Relaxed surfaces of HgGeTe (P3m1)

Miller indices refer to the conventional cell with roughly a = 4.3 Å, c = 5.7 Å. A slab's termination, or an adsorbate's site, needn't be the most stable one. Unless it was free, the lattice is the bulk crystal's, which may come from another functional.

A (01-13) slab (10 Ge, 10 Hg and 10 Te atoms), relaxed in r2SCAN+rVV10 with the first 15 atoms held:
30
Lattice="4.1138 0 0 -2.0569 12.034 0 0 0 30.806" pbc="T T F"
Te 0 1.06 12.042
Hg 0 6.319 12.215
Ge 0 11.341 12.846
Te 2.057 4.224 13.679
Hg 2.057 9.483 13.852
Ge 0 2.471 14.483
Te 0 7.388 15.317
Hg 2.057 0.613 15.49
Ge 2.057 5.635 16.12
Te 2.057 10.553 16.954
Hg 0 3.778 17.127
Ge 0 8.799 17.758
Te 2.057 1.683 18.591
Hg 2.057 6.942 18.764
Ge 2.057 11.964 19.395
Te -0.003 3.484 7.341
Hg 2.053 11.661 8.176
Ge 2.054 2.015 8.422
Te 2.055 6.902 8.711
Ge -0.002 5.231 9.501
Te -0.001 9.978 10.435
Hg 2.058 3.323 10.768
Ge 2.056 8.231 11.137
Te 0 4.685 20.455
Hg 0.001 10.144 20.525
Ge 2.057 2.927 21.101
Te 2.058 7.952 21.79
Hg 0.002 0.836 22.301
Ge 0.001 6.347 22.687
Hg 2.06 4.203 23.79

A (03-32) slab (10 Ge, 10 Hg and 10 Te atoms), relaxed in r2SCAN+rVV10 with the first 10 atoms held:
30
Lattice="4.1138 0 0 0 18.0569 0 0 0 24.9736" pbc="T T F"
Ge 0 3.462 10.805
Te 2.057 5.327 11.297
Hg 0 7.875 11.495
Ge 2.057 9.95 11.896
Te 0 11.815 12.388
Hg 2.057 14.363 12.586
Ge 0 16.437 12.987
Te 2.057 0.246 13.479
Hg 0 2.794 13.677
Ge 2.057 4.868 14.079
Hg 0 17.212 6.743
Hg 2.057 6.272 7.945
Ge 2.057 1.541 7.992
Te 0 3.351 7.964
Ge 0 8.414 8.851
Hg 0 13.024 8.899
Te 2.057 10.213 9.065
Ge 2.057 14.946 10.006
Te 0 16.797 10.24
Hg 2.057 1.304 10.653
Te 0 6.787 14.363
Hg 2.057 9.498 14.793
Ge 0 11.624 15.078
Te 2.057 13.509 15.38
Hg 0 16.061 15.904
Ge 2.057 0.213 16.318
Te 0 1.963 16.781
Hg 2.057 4.518 16.974
Ge 0 6.791 17.19
Te 2.057 8.513 17.657

A (01-13) slab (10 Ge, 10 Hg and 10 Te atoms), relaxed in r2SCAN+rVV10 with the first 12 atoms held:
30
Lattice="4.1138 0 0 -2.0569 12.034 0 0 0 29.7996" pbc="T T F"
Te 0 1.06 12.042
Hg 0 6.319 12.215
Ge 0 11.341 12.846
Te 2.057 4.224 13.679
Hg 2.057 9.483 13.852
Ge 0 2.471 14.483
Te 0 7.388 15.317
Hg 2.057 0.613 15.49
Ge 2.057 5.635 16.12
Te 2.057 10.553 16.954
Hg 0 3.778 17.127
Ge 0 8.799 17.758
Hg -0.003 9.707 6.912
Te -0.003 3.485 7.328
Hg 2.053 11.727 8.183
Ge 2.054 2.007 8.405
Te 2.055 6.901 8.69
Ge -0.002 5.226 9.491
Te -0.002 9.98 10.461
Hg 2.057 3.303 10.758
Ge 2.055 8.218 11.135
Te 2.058 1.651 18.772
Hg 2.057 6.961 18.784
Ge 2.059 11.862 19.401
Te 0.001 4.678 20.322
Hg 0.002 10.041 20.532
Ge 2.058 2.998 21.164
Te 2.059 7.86 21.864
Hg 0.002 0.769 22.219
Ge 0.002 6.206 22.645

A (01-12) slab (14 Ge, 14 Hg and 14 Te atoms), relaxed in r2SCAN+rVV10 with the first 20 atoms held:
42
Lattice="4.1138 0 0 0 18.0395 0 0 0 29.5512" pbc="T T F"
Hg 0 5.617 11.499
Hg 0 14.636 11.499
Te 2.057 3.291 12.559
Te 2.057 12.311 12.559
Ge 0 1.421 13.031
Ge 0 10.441 13.031
Hg 2.057 8.431 13.683
Hg 2.057 17.451 13.683
Te 0 6.105 14.743
Te 0 15.125 14.743
Ge 2.057 4.235 15.215
Ge 2.057 13.255 15.215
Hg 0 2.226 15.868
Hg 0 11.245 15.868
Te 2.057 8.919 16.928
Te 2.057 17.939 16.928
Ge 0 7.05 17.4
Ge 0 16.069 17.4
Hg 2.057 5.04 18.052
Hg 2.057 14.06 18.052
Hg 0 0.79 6.869
Te 2.057 15.818 8.247
Te 2.057 6.588 8.299
Hg 2.057 2.623 8.394
Ge 0 14.079 8.842
Ge 0 4.868 8.916
Hg 2.057 11.879 9.021
Te 0 0.56 10.418
Te 0 9.494 10.394
Ge 2.057 7.708 10.839
Ge 2.057 16.795 10.806
Te 0 2.712 19.044
Te 0 11.668 19.232
Ge 2.057 0.852 19.504
Ge 2.057 9.791 19.58
Hg 0 16.856 20.217
Hg 0 7.755 20.284
Te 2.057 5.453 21.333
Te 2.057 14.6 21.258
Ge 0 3.662 21.66
Ge 0 12.839 21.752
Hg 2.057 10.533 22.441

A (12-32) slab (10 Ge, 10 Hg and 10 Te atoms), relaxed in r2SCAN+rVV10 with the first 12 atoms held:
30
Lattice="6.8928 0 0 1.9824 9.7134 0 0 0 25.7791" pbc="T T F"
Te 5.061 2.559 10.762
Ge 2.614 3.935 11.024
Hg 6.877 5.219 11.385
Te 3.834 6.294 11.973
Ge 8.279 7.67 12.234
Hg 5.65 8.954 12.596
Te 0.624 0.315 13.183
Ge 5.069 1.692 13.445
Hg 2.44 2.975 13.807
Te 6.289 4.05 14.394
Ge 3.842 5.427 14.656
Hg 8.105 6.711 15.017
Te 3.674 1.021 7.139
Hg 5.626 3.668 7.547
Ge 1.372 2.189 7.857
Te 2.416 4.666 8.366
Ge 6.959 5.977 8.8
Hg 4.41 7.548 8.763
Te 8.203 8.429 9.568
Ge 3.851 0.212 9.664
Hg 1.227 1.294 10.401
Te 4.941 7.681 15.909
Ge 2.596 9.225 16.018
Hg 4.741 0.666 16.309
Ge 6.218 3.145 17.062
Te 1.709 1.85 17.19
Hg 3.23 4.319 17.363
Hg 8.361 7.65 18.002
Ge 4.421 6.516 18.334
Te 6.741 5.221 18.731

A (21-32) slab (20 Ge, 20 Hg and 20 Te atoms), relaxed in r2SCAN+rVV10 with the first 20 atoms held:
60
Lattice="9.9136 0 0 2.7567 13.5071 0 0 0 26.4084" pbc="T T F"
Te 4.897 4.936 11.831
Te 6.276 11.69 11.831
Ge 7.464 0.662 11.973
Hg 1.367 2.981 12.015
Ge 8.842 7.416 11.973
Hg 2.746 9.735 12.015
Te 0.105 0.133 13.041
Te 1.483 6.886 13.041
Ge 4.049 2.612 13.183
Hg 7.867 4.931 13.225
Ge 5.428 9.366 13.183
Hg 9.245 11.684 13.225
Te 6.604 2.082 14.252
Te 7.983 8.836 14.252
Hg 3.075 0.127 14.436
Ge 10.549 4.562 14.394
Hg 4.453 6.88 14.436
Ge 11.927 11.315 14.394
Te 3.19 4.032 15.463
Te 4.569 10.785 15.463
Hg 6.05 1.999 7.084
Ge 5.12 12.679 7.158
Te 7.644 12.377 7.894
Te 6.65 5.899 8.126
Ge 8.966 1.231 8.325
Ge 10.812 8.662 8.3
Hg 3.106 3.944 8.351
Hg 4.292 10.451 8.432
Hg 9.235 6.653 8.774
Te 1.623 0.856 9.196
Te 3.225 7.858 9.312
Ge 5.854 3.724 9.438
Hg 10.774 12.499 9.51
Ge 7.095 10.316 9.565
Te 8.349 2.839 10.41
Te 9.691 9.884 10.519
Hg 4.87 1.029 10.607
Ge 2.444 5.572 10.736
Hg 6.226 7.726 10.715
Ge 3.768 12.228 10.839
Hg 11.078 8.668 15.551
Hg 9.616 2.027 15.663
Ge 8.529 13.336 15.683
Ge 7.126 6.591 15.799
Te 9.686 5.86 16.696
Te 11.095 12.683 16.661
Ge 2.395 1.764 16.865
Ge 3.899 8.475 16.988
Hg 6 4.475 17.477
Ge 10.415 10.264 17.618
Te 4.914 1.272 17.866
Ge 9.006 3.448 17.899
Te 6.428 8.072 17.971
Hg 7.653 10.718 18.125
Hg 3.266 5.883 18.371
Hg 4.564 12.09 18.567
Te 1.368 2.882 19.076
Te 2.667 9.882 19.07
Ge 6.893 12.812 19.507
Hg 8.028 0.871 19.717

A (10-11) slab (10 Ge, 10 Hg and 10 Te atoms), relaxed in r2SCAN+rVV10 with the first 14 atoms held:
30
Lattice="6.8928 0 0 -2.4552 7.8526 0 0 0 29.235" pbc="T T F"
Te 5.816 1.818 11.946
Te 4.588 5.745 11.946
Ge 3.369 1.053 13.12
Ge 2.141 4.98 13.12
Hg 0.739 0.231 14.17
Hg -0.488 4.157 14.17
Te 3.361 3.206 14.941
Te 2.133 7.132 14.941
Ge 0.914 2.441 16.115
Ge -0.314 6.367 16.115
Hg 5.177 1.619 17.165
Hg 3.949 5.545 17.165
Te 2.133 0.667 17.936
Te 0.906 4.593 17.936
Ge -1.297 6.08 7.276
Hg 4.471 1.435 8.139
Hg 3.134 5.309 8.247
Te 0.29 4.393 8.698
Te 1.276 0.401 8.809
Ge 4.862 3.678 10.111
Ge 3.452 7.548 10.137
Hg 2.105 2.795 11.034
Hg 0.726 6.746 11.061
Ge 5.418 3.916 19.146
Ge 4.157 7.734 19.121
Hg 2.662 3.259 20.082
Te -0.524 2.045 20.962
Te -1.688 5.956 20.978
Hg 0.429 7.8 21.303
Ge 3.969 2.149 22.138

A (11-22) slab (9 Ge, 9 Hg and 9 Te atoms), relaxed in r2SCAN+rVV10 with the first 9 atoms held:
27
Lattice="6.8928 0 0 0 7.1252 0 0 0 28.3701" pbc="T T F"
Ge 4.597 1.188 12.081
Hg 1.967 0 12.689
Te 5.816 5.938 12.988
Ge 3.369 4.75 13.732
Hg 0.739 3.563 14.339
Te 4.588 2.375 14.639
Ge 2.141 1.188 15.382
Hg 6.404 0 15.989
Te 3.361 5.938 16.289
Ge 1.138 4.94 7.069
Hg 5.53 3.906 7.64
Te 2.657 2.814 7.709
Ge 0.289 1.405 8.648
Hg 4.495 0.177 9.107
Te 1.319 6.133 9.494
Ge 5.803 4.824 10.487
Hg 3.242 3.565 10.887
Te 0.168 2.445 11.164
Ge 0.939 4.784 17.165
Te 2.149 2.385 17.814
Hg 5.102 3.665 18.067
Ge 6.655 1.09 18.981
Hg 4.084 0.077 19.743
Te 1.039 5.883 19.652
Ge 5.592 4.416 20.639
Hg 3.164 2.91 20.983
Te 0.03 2.233 21.38

A (21-31) slab (10 Ge, 10 Hg and 10 Te atoms), relaxed in r2SCAN+rVV10 with the first 12 atoms held:
30
Lattice="6.8928 0 0 0.7548 8.9881 0 0 0 26.8305" pbc="T T F"
Ge 2.141 8.052 11.055
Hg 3.194 3.123 11.514
Te 4.588 6.899 11.851
Ge 5.824 2.094 12.363
Hg 0.739 6.153 12.822
Te 1.378 0.941 13.159
Ge 3.369 5.125 13.672
Hg 4.422 0.196 14.13
Te 5.816 3.972 14.467
Ge 0.914 8.155 14.98
Hg 1.967 3.226 15.439
Te 3.361 7.002 15.776
Hg 3.237 3.669 7.243
Ge 2.952 7.69 7.175
Te 5.423 6.856 7.762
Ge 6.627 1.757 8.492
Hg 1.697 5.937 8.804
Te 2.203 0.754 8.97
Ge 4.529 5.141 9.685
Hg 6.228 8.921 10.103
Te 6.956 3.827 10.242
Ge 4.426 2.076 16.664
Te 6.948 0.984 17.032
Hg 6.458 6.049 16.997
Ge 2.4 5.289 17.763
Hg 3.256 0.368 18.424
Te 4.762 4.064 18.452
Ge 6.859 8.061 18.726
Hg 1.491 2.9 19.568
Te 2.324 7.211 19.684

A (12-33) slab (10 Ge, 10 Hg and 10 Te atoms), relaxed in r2SCAN+rVV10 with the first 10 atoms held:
30
Lattice="6.8928 0 0 1.2276 10.8145 0 0 0 25.2486" pbc="T T F"
Ge 5.069 1.772 10.926
Te 0.624 3.059 11.479
Hg 3.667 4.278 11.594
Ge 6.297 5.545 12.013
Te 1.851 6.832 12.567
Hg 4.895 8.051 12.682
Ge 7.525 9.317 13.101
Te 3.079 10.604 13.654
Hg 4.895 1.009 13.769
Ge 0.632 2.276 14.188
Te 4.897 9.703 7.222
Hg 1.283 4.042 7.498
Ge 2.583 1.145 7.998
Te 4.926 2.547 8.293
Ge 3.811 4.929 8.992
Hg 2.38 7.611 9.088
Te 6.151 6.288 9.333
Ge 4.972 8.817 9.732
Te 7.415 10.087 10.46
Hg 2.362 0.424 10.581
Te 3.086 3.611 14.698
Hg 6.228 4.897 14.867
Ge 2.017 6.174 15.247
Te 4.403 7.376 15.999
Hg 7.466 8.648 16.05
Ge 3.324 9.806 16.317
Te 4.453 0.487 17.058
Hg 0.475 1.619 17.067
Ge 3.073 2.748 17.32
Hg 5.629 4.117 17.701

A (03-32) slab (10 Ge, 10 Hg and 10 Te atoms), relaxed in r2SCAN+rVV10 with the first 12 atoms held:
30
Lattice="4.1138 0 0 0 18.0569 0 0 0 24.7702" pbc="T T F"
Ge 0 3.462 10.404
Te 2.057 5.327 10.895
Hg 0 7.875 11.093
Ge 2.057 9.95 11.495
Te 0 11.815 11.986
Hg 2.057 14.363 12.184
Ge 0 16.437 12.586
Te 2.057 0.246 13.077
Hg 0 2.794 13.275
Ge 2.057 4.868 13.677
Te 0 6.733 14.169
Hg 2.057 9.281 14.367
Hg 2.057 6.23 7.512
Ge 2.057 1.526 7.637
Te 0 3.333 7.572
Ge 0 8.351 8.43
Te 2.057 10.145 8.644
Hg 0 12.932 8.65
Ge 2.057 14.929 9.604
Te 0 16.778 9.805
Hg 2.057 1.288 10.287
Ge 0 11.527 14.704
Te 2.057 13.412 14.99
Hg 0 15.978 15.495
Ge 2.057 0.161 15.913
Te 0 1.899 16.387
Hg 2.057 4.445 16.588
Ge 0 6.682 16.967
Te 2.057 8.434 17.385
Hg 0 11.337 17.648

A (21-31) slab (10 Ge, 10 Hg and 10 Te atoms), relaxed in r2SCAN+rVV10 with the first 12 atoms held:
30
Lattice="6.8928 0 0 0.7548 8.9881 0 0 0 27.68" pbc="T T F"
Te 7.044 3.869 11.392
Ge 2.141 8.052 11.904
Hg 3.194 3.123 12.363
Te 4.588 6.899 12.7
Ge 5.824 2.094 13.213
Hg 0.739 6.153 13.672
Te 1.378 0.941 14.008
Ge 3.369 5.125 14.521
Hg 4.422 0.196 14.98
Te 5.816 3.972 15.317
Ge 0.914 8.155 15.829
Hg 1.967 3.226 16.288
Hg 6.617 0.116 6.955
Hg 3.122 3.704 8.08
Ge 3.043 7.641 8.067
Te 5.516 6.757 8.712
Ge 6.776 1.942 9.397
Hg 1.722 5.948 9.736
Te 2.283 0.741 9.829
Ge 4.578 5.061 10.637
Hg 6.302 8.976 10.824
Te 3.352 6.947 16.565
Ge 4.45 2.01 17.455
Te 0.094 0.994 17.921
Hg 6.366 6.017 18.043
Ge 2.339 5.274 18.527
Hg 3.324 0.213 19.13
Te 4.603 3.958 19.306
Ge 6.898 8.1 19.649
Te 2.382 7.16 20.481
